Relaxed structures from a DFT study of SiClCH3 adsorbed on Ni-terminated δ-Ni2Si(100) (axes b < a < c)

They can include metastable forms and reference structures, such as a clean host or a free molecule. Learned potentials proposed many of the starting structures, and made any amorphous part.

A slab (CClH3Ni48Si25), relaxed in rev-vdW-DF2 with the first 32 atoms held:
78
Lattice="10.2355 0 0 -0.551 10.2207 0 0 0 22.5" pbc="T T F"
Ni 0.311 1.679 6
Ni 7.85 4.234 6
Ni 5.154 6.789 6
Ni 2.457 9.344 6
Ni 4.737 0.949 6.646
Ni 2.041 3.504 6.646
Ni 9.58 6.059 6.646
Ni 6.883 8.614 6.646
Si 9.008 0.055 6.872
Si 6.311 2.61 6.872
Si 3.615 5.165 6.872
Si 0.918 7.72 6.872
Si 2.542 1.332 7.232
Si -0.155 3.887 7.232
Si 7.384 6.443 7.232
Si 4.687 8.998 7.232
Ni 8.507 2.226 7.459
Ni 5.81 4.782 7.459
Ni 3.114 7.337 7.459
Ni 0.417 9.892 7.459
Ni 6.777 0.401 8.104
Ni 4.081 2.956 8.104
Ni 1.384 5.511 8.104
Ni 8.923 8.067 8.104
Ni 0.762 2.154 8.508
Ni 8.3 4.709 8.508
Ni 5.604 7.264 8.508
Ni 2.907 9.819 8.508
Ni 9.268 0.329 9.154
Ni 6.571 2.884 9.154
Ni 3.874 5.439 9.154
Ni 1.178 7.994 9.154
Si 5 1.218 9.341
Si 2.299 3.774 9.322
Si 9.833 6.335 9.34
Si 7.144 8.887 9.344
Si 8.736 2.465 9.783
Si 6.037 5.021 9.78
Si 3.339 7.581 9.787
Si 0.642 10.127 9.791
Ni 2.776 1.576 9.919
Ni 0.088 4.133 9.927
Ni 7.616 6.689 9.93
Ni 4.926 9.245 9.927
Ni 7.203 0.843 10.539
Ni 1.782 5.967 10.532
Ni 9.339 8.51 10.539
Ni 4.504 3.379 10.573
Ni 7.885 4.276 11.036
Ni 5.185 6.835 11.045
Ni 2.504 9.383 11.038
Ni 0.341 1.704 11.055
Ni 4.716 0.932 11.577
Ni 2.024 3.455 11.56
Ni 9.575 6.053 11.574
Ni 6.866 8.593 11.572
Si 3.581 5.155 12.012
Si 2.542 1.286 12.24
Ni 8.479 2.196 12.229
Si 6.252 2.526 12.221
Si 10.01 3.892 12.221
Ni 5.8 4.753 12.216
Ni 3.068 7.326 12.246
Ni 0.4 9.847 12.227
Si 7.372 6.43 12.257
Si 0.841 7.628 12.33
Si 4.673 8.981 12.259
Si 8.4 10.205 12.278
Ni 6.747 0.354 12.897
Ni 1.383 5.392 12.924
Ni 8.879 8.034 12.911
Ni 4.024 2.942 12.987
Si 2.057 3.621 14.088
H 0.212 2.092 14.743
Cl 4.001 3.678 15.172
C 1.099 2.498 15.254
H 1.725 1.671 15.618
H 0.76 3.093 16.116

A slab (CClH3Ni48Si25), relaxed in rev-vdW-DF2 with the first 32 atoms held:
78
Lattice="10.2355 0 0 -0.551 10.2207 0 0 0 22.5" pbc="T T F"
Ni 0.311 1.679 6
Ni 7.85 4.234 6
Ni 5.154 6.789 6
Ni 2.457 9.344 6
Ni 4.737 0.949 6.646
Ni 2.041 3.504 6.646
Ni 9.58 6.059 6.646
Ni 6.883 8.614 6.646
Si 9.008 0.055 6.872
Si 6.311 2.61 6.872
Si 3.615 5.165 6.872
Si 0.918 7.72 6.872
Si 2.542 1.332 7.232
Si -0.155 3.887 7.232
Si 7.384 6.443 7.232
Si 4.687 8.998 7.232
Ni 8.507 2.226 7.459
Ni 5.81 4.782 7.459
Ni 3.114 7.337 7.459
Ni 0.417 9.892 7.459
Ni 6.777 0.401 8.104
Ni 4.081 2.956 8.104
Ni 1.384 5.511 8.104
Ni 8.923 8.067 8.104
Ni 0.762 2.154 8.508
Ni 8.3 4.709 8.508
Ni 5.604 7.264 8.508
Ni 2.907 9.819 8.508
Ni 9.268 0.329 9.154
Ni 6.571 2.884 9.154
Ni 3.874 5.439 9.154
Ni 1.178 7.994 9.154
Si 9.819 6.312 9.233
Si 4.999 1.225 9.384
Si 2.314 3.761 9.374
Si 7.125 8.901 9.374
Si 8.741 2.458 9.805
Si 6.029 5.027 9.805
Si 3.368 7.585 9.757
Si 0.651 10.159 9.757
Ni 0.091 4.121 9.906
Ni 7.604 6.7 9.906
Ni 2.782 1.586 9.973
Ni 4.928 9.251 9.973
Ni 7.192 0.85 10.546
Ni 4.507 3.395 10.546
Ni 1.916 5.888 10.566
Ni 9.271 8.618 10.566
Ni 2.514 9.405 10.964
Ni 0.364 1.656 11.078
Ni 7.853 4.237 11.077
Ni 5.128 6.84 11.078
Ni 9.515 5.991 11.426
Ni 4.72 0.93 11.623
Ni 1.993 3.522 11.638
Si 0.859 7.657 11.599
Ni 6.903 8.568 11.638
Ni 8.495 2.167 12.243
Si -0.184 3.869 12.236
Ni 5.751 4.766 12.243
Si 7.368 6.412 12.236
Si 2.52 1.34 12.32
Si 6.254 2.549 12.318
Si 3.498 5.139 12.348
Si 4.697 8.976 12.319
Si 8.437 10.157 12.348
Ni 3.029 7.393 12.361
Ni 0.478 9.81 12.362
Ni 6.771 0.366 12.912
Ni 4.046 2.948 12.912
Ni 1.211 5.642 12.948
Ni 9.063 7.9 12.948
Si 1.68 8.524 13.798
Cl 0.153 6.912 14.719
H 3.058 9.974 15.216
C 2.316 9.193 15.44
H 2.796 8.391 16.018
H 1.491 9.631 16.018

A slab (CClH3Ni48Si25), relaxed in rev-vdW-DF2 with the first 32 atoms held:
78
Lattice="10.2355 0 0 -0.551 10.2207 0 0 0 22.5" pbc="T T F"
Ni 0.311 1.679 6
Ni 7.85 4.234 6
Ni 5.154 6.789 6
Ni 2.457 9.344 6
Ni 4.737 0.949 6.646
Ni 2.041 3.504 6.646
Ni 9.58 6.059 6.646
Ni 6.883 8.614 6.646
Si 9.008 0.055 6.872
Si 6.311 2.61 6.872
Si 3.615 5.165 6.872
Si 0.918 7.72 6.872
Si 2.542 1.332 7.232
Si -0.155 3.887 7.232
Si 7.384 6.443 7.232
Si 4.687 8.998 7.232
Ni 8.507 2.226 7.459
Ni 5.81 4.782 7.459
Ni 3.114 7.337 7.459
Ni 0.417 9.892 7.459
Ni 6.777 0.401 8.104
Ni 4.081 2.956 8.104
Ni 1.384 5.511 8.104
Ni 8.923 8.067 8.104
Ni 0.762 2.154 8.508
Ni 8.3 4.709 8.508
Ni 5.604 7.264 8.508
Ni 2.907 9.819 8.508
Ni 9.268 0.329 9.154
Ni 6.571 2.884 9.154
Ni 3.874 5.439 9.154
Ni 1.178 7.994 9.154
Si 5.008 1.215 9.344
Si 2.285 3.773 9.276
Si 9.833 6.336 9.363
Si 7.145 8.887 9.35
Si 8.728 2.466 9.794
Si 6.045 5.016 9.784
Si 3.341 7.59 9.779
Si 0.642 10.127 9.792
Ni 2.784 1.578 9.88
Ni 0.067 4.132 9.936
Ni 7.622 6.69 9.94
Ni 4.928 9.247 9.937
Ni 7.201 0.843 10.545
Ni 1.777 5.973 10.521
Ni 9.34 8.512 10.543
Ni 4.529 3.357 10.585
Ni 5.195 6.831 11.035
Ni 2.506 9.391 11.041
Ni 0.332 1.7 11.063
Ni 7.876 4.282 11.054
Ni 2.011 3.468 11.482
Ni 4.714 0.947 11.588
Ni 9.588 6.015 11.606
Ni 6.867 8.596 11.582
Si 3.59 5.141 11.882
Si 2.515 1.306 12.166
Ni 8.47 2.21 12.232
Ni 3.087 7.329 12.236
Ni 0.402 9.838 12.233
Si 6.225 2.543 12.305
Si -0.151 3.861 12.284
Ni 5.789 4.764 12.272
Si 7.377 6.427 12.266
Si 0.848 7.615 12.317
Si 4.677 8.988 12.267
Si 8.401 10.212 12.281
Ni 6.749 0.364 12.904
Ni 1.448 5.418 12.937
Ni 8.884 8.029 12.908
Ni 3.982 2.996 12.989
Si 3.092 4.819 14.306
Cl 3.241 2.782 15.172
H 4.322 6.78 15.157
C 4.111 5.78 15.563
H 5.055 5.263 15.785
H 3.535 5.891 16.495

A slab (CClH3Ni48Si25), relaxed in rev-vdW-DF2 with the first 32 atoms held:
78
Lattice="10.2355 0 0 -0.551 10.2207 0 0 0 22.5" pbc="T T F"
Ni 0.311 1.679 6
Ni 7.85 4.234 6
Ni 5.154 6.789 6
Ni 2.457 9.344 6
Ni 4.737 0.949 6.646
Ni 2.041 3.504 6.646
Ni 9.58 6.059 6.646
Ni 6.883 8.614 6.646
Si 9.008 0.055 6.872
Si 6.311 2.61 6.872
Si 3.615 5.165 6.872
Si 0.918 7.72 6.872
Si 2.542 1.332 7.232
Si -0.155 3.887 7.232
Si 7.384 6.443 7.232
Si 4.687 8.998 7.232
Ni 8.507 2.226 7.459
Ni 5.81 4.782 7.459
Ni 3.114 7.337 7.459
Ni 0.417 9.892 7.459
Ni 6.777 0.401 8.104
Ni 4.081 2.956 8.104
Ni 1.384 5.511 8.104
Ni 8.923 8.067 8.104
Ni 0.762 2.154 8.508
Ni 8.3 4.709 8.508
Ni 5.604 7.264 8.508
Ni 2.907 9.819 8.508
Ni 9.268 0.329 9.154
Ni 6.571 2.884 9.154
Ni 3.874 5.439 9.154
Ni 1.178 7.994 9.154
Si 4.997 1.22 9.337
Si 2.295 3.78 9.34
Si 9.84 6.332 9.343
Si 7.145 8.884 9.338
Si 8.732 2.465 9.778
Si 6.037 5.025 9.787
Si 3.338 7.573 9.789
Si 0.646 10.13 9.784
Ni 2.784 1.579 9.924
Ni 0.077 4.133 9.931
Ni 7.621 6.69 9.928
Ni 4.922 9.243 9.918
Ni 4.486 3.408 10.53
Ni 1.799 5.957 10.539
Ni 9.352 8.509 10.538
Ni 7.193 0.826 10.582
Ni 0.346 1.718 11.037
Ni 7.881 4.279 11.043
Ni 5.194 6.827 11.038
Ni 2.487 9.374 11.05
Ni 4.714 0.902 11.585
Ni 2.032 3.496 11.571
Ni 9.561 6.037 11.572
Ni 6.863 8.59 11.571
Si 6.277 2.596 12.045
Si 2.477 1.336 12.22
Ni 8.496 2.198 12.211
Ni 5.767 4.773 12.247
Ni 3.093 7.297 12.227
Si 4.687 8.95 12.237
Ni 0.393 9.862 12.235
Si 8.4 10.193 12.208
Si -0.169 3.874 12.258
Si 3.537 5.081 12.313
Si 7.369 6.423 12.26
Si 0.857 7.649 12.273
Ni 4.069 2.865 12.918
Ni 1.339 5.477 12.908
Ni 8.89 8.021 12.893
Ni 6.733 0.361 12.987
Si 4.855 1.19 14.124
H 7.404 0.525 14.662
C 6.488 1.034 15.123
Cl 3.003 10.157 15.224
H 6.853 2.026 15.418
H 6.266 0.412 16

A slab (CClH3Ni48Si25), relaxed in rev-vdW-DF2 with the first 32 atoms held:
78
Lattice="10.2355 0 0 -0.551 10.2207 0 0 0 22.5" pbc="T T F"
Ni 0.311 1.679 6
Ni 7.85 4.234 6
Ni 5.154 6.789 6
Ni 2.457 9.344 6
Ni 4.737 0.949 6.646
Ni 2.041 3.504 6.646
Ni 9.58 6.059 6.646
Ni 6.883 8.614 6.646
Si 9.008 0.055 6.872
Si 6.311 2.61 6.872
Si 3.615 5.165 6.872
Si 0.918 7.72 6.872
Si 2.542 1.332 7.232
Si -0.155 3.887 7.232
Si 7.384 6.443 7.232
Si 4.687 8.998 7.232
Ni 8.507 2.226 7.459
Ni 5.81 4.782 7.459
Ni 3.114 7.337 7.459
Ni 0.417 9.892 7.459
Ni 6.777 0.401 8.104
Ni 4.081 2.956 8.104
Ni 1.384 5.511 8.104
Ni 8.923 8.067 8.104
Ni 0.762 2.154 8.508
Ni 8.3 4.709 8.508
Ni 5.604 7.264 8.508
Ni 2.907 9.819 8.508
Ni 9.268 0.329 9.154
Ni 6.571 2.884 9.154
Ni 3.874 5.439 9.154
Ni 1.178 7.994 9.154
Si 2.299 3.764 9.296
Si 9.833 6.338 9.323
Si 7.136 8.896 9.34
Si 5 1.218 9.46
Si 3.394 7.587 9.685
Si 8.737 2.478 9.787
Si 6.043 5.035 9.787
Si 0.657 10.148 9.781
Ni 0.094 4.158 9.906
Ni 7.621 6.705 9.929
Ni 2.773 1.573 9.987
Ni 4.931 9.252 9.992
Ni 7.183 0.868 10.546
Ni 4.538 3.352 10.536
Ni 9.353 8.568 10.549
Ni 1.871 6.067 10.611
Ni 0.34 1.72 11.049
Ni 7.909 4.301 11.019
Ni 2.479 9.203 10.973
Ni 5.082 6.836 11.101
Ni 1.998 3.615 11.526
Ni 9.569 6.032 11.556
Ni 6.924 8.597 11.573
Ni 4.588 0.848 11.766
Si 3.595 5.179 12.063
Si 0.829 7.653 12.123
Ni 8.459 2.234 12.213
Ni 5.823 4.747 12.198
Si 9.001 0.016 12.288
Si 2.384 1.54 12.313
Si 6.2 2.507 12.285
Si -0.169 3.899 12.255
Si 7.384 6.437 12.268
Si 4.794 8.908 12.319
Ni 0.476 9.885 12.287
Ni 3.089 7.412 12.692
Ni 6.791 0.364 12.9
Ni 4.013 3.039 12.879
Ni 8.924 8.033 12.906
Ni 1.348 5.531 13.015
Si 2.611 9.669 13.319
Cl 2.517 6.447 14.705
C 2.74 9.881 15.191
H 3.162 0.718 15.459
H 3.718 9.524 15.543
H 1.95 9.282 15.667
